Computed properties of Sc3As2 (R-3m)

Sc3As2 was derived from Sc3N2 (R-3m; itself a constructed crystal) by replacing N by As.

Method
Our DFT code relaxed the cell in r2SCAN, with our DFT code's soft PAW datasets, plane waves to 500 eV, Gaussian smearing of 0.1 eV. A copy was also relaxed with the hybrid HSE06 (our DFT code) and PBEsol (our DFT code).

Computing times, on virtual CPUs of a shared AMD EPYC server
Method | k-points | One run
r2SCAN (our DFT code) | 12×12×12 | 72 s on 1 CPU
r2SCAN (VASP) | 12×12×12 | not given
PBEsol (our DFT code) | 12×12×12 | 59 s on 1 CPU
SCAN (VASP) | 12×12×12 | not given
HSE06 (our DFT code) | 10×10×10 | 35 s on 12 CPUs
HISS (our DFT code) | 10×10×10 | 54 s on 12 CPUs
RPA@r2SCAN (VASP) | n/a | not given
One run is the wall time to compute the 5-atom cell from scratch, at fixed geometry with those k-points, plus any analysis of its bands, orbitals and charges, which differs between methods. The RPA's time for a cell covers about twenty starts of its program, on the primitive cell and several k-meshes, which count as one run.

HSE06 tends to make a metal's bands too wide and its moments too large, so a GGA is often nearer to measurement. The density of states is a broadened average over interpolated bands, and can be 20% or more from the value at the Fermi level itself.

Structure
{"space_group": "R-3m (No. 166, hexagonal axes)", "abc_angstrom": [3.813, 3.813, 27.194], "angles": [90, 90, 120], "sites": [["As", "6c", 0, 0, 0.3924], ["Sc", "3a", 0, 0, 0], ["Sc", "6c", 0, 0, 0.2197]]}

Properties
Property | r2SCAN | HSE06 | PBEsol
Formation energy (eV/atom) | −1.184 | −1.177 | −1.027
Volume per atom (Å³) | 22.82 | 22.76 | 22.02
Bulk modulus (GPa) | n/a | 71 | 66
Density of states at E_F (states/eV per atom) | 0.80 | 0.60 | 0.83
Shear modulus (GPa) | n/a | 29 | 28
Debye temperature from elasticity (K) | n/a | 310 | 302

It has no band gap in r2SCAN, and the states at the Fermi level are mainly Sc d. It has none in HSE06 or HISS either. The machine-learned potential SevenNet-0 has no result, as it relaxes the crystal to another structure.

Stability
At 0 K, r2SCAN finds no imaginary vibration at the zone centre. The RPA's numerical error is about 5 meV per atom in a crystal with a clear gap and 15 in one without, or at times three times that, so it doesn't resolve smaller differences. In RPA@r2SCAN (VASP), at the r2SCAN geometry, this crystal's formation energy from the elements is −1.056 eV/atom.